Relaxed point defects in W7Mo (Im-3m)

Each is one defect in a periodic cell, named by the atoms that it adds and removes. Nearby atoms may have rearranged, and its site needn't be the most stable one. Unless it was free, the lattice is the bulk crystal's, which may come from another functional.

One interstitial Cl atom (ClMo8W56), relaxed in r2SCAN with the lattice free:
65
Lattice="6.3861 6.3883 -6.3409 6.3861 6.3945 6.3469 6.3861 -6.3883 6.3409" pbc="T T T"
W 6.388 3.201 -3.174
W 6.388 6.384 -3.176
W 9.537 6.415 -3.208
W 10.823 4.764 -1.715
W 4.851 4.793 -1.586
W 7.925 4.793 -1.586
W 11.144 8.024 -1.61
W 3.235 3.159 0.002
W 6.388 3.186 0.001
W 9.541 3.159 0.002
W 9.548 6.422 0.002
W 12.774 2.855 0.079
Mo 12.774 6.764 0.117
W 1.628 1.555 1.597
W 4.805 1.585 1.584
W 7.971 1.585 1.584
W 11.148 1.555 1.597
W 4.8 4.791 1.573
W 7.976 4.791 1.573
W 11.154 4.793 1.579
W 11.147 8.036 1.602
W 11.184 11.186 1.568
W 9.625 0.027 3.133
Mo 9.588 3.204 3.15
Mo 9.626 9.554 3.133
W 6.388 0.019 3.158
W 6.388 3.204 3.161
W 12.774 3.195 3.16
W 6.388 6.382 3.16
W 9.59 6.376 3.151
W 12.774 6.389 3.167
W 8.339 -1.625 4.626
W 8.018 1.636 4.731
W 7.992 4.795 4.734
W 11.189 4.793 4.741
W 14.359 4.793 4.741
W 8.016 7.951 4.731
W 11.192 1.609 4.752
W 14.356 1.609 4.752
W 11.192 7.977 4.755
W 14.356 7.977 4.755
Cl 6.388 -1.553 5.551
W 9.614 0.033 6.342
Mo 12.774 0.008 6.343
W 9.593 3.213 6.322
W 12.774 3.207 6.334
W 15.955 3.213 6.322
W 6.388 3.263 6.322
Mo 6.388 6.335 6.323
W 9.593 6.379 6.325
Mo 12.774 6.38 6.338
W 15.955 6.379 6.325
W 8.008 -1.595 7.92
W 8.015 1.648 7.943
W 11.186 1.606 7.923
W 14.362 1.606 7.923
W 7.978 4.797 7.909
W 11.18 4.795 7.912
W 14.368 4.795 7.912
Mo 9.574 -3.185 9.49
W 9.572 -0.013 9.492
Mo 9.536 3.165 9.474
W 12.774 3.171 9.492
W 11.17 -1.593 11.075
W 11.146 1.562 11.072
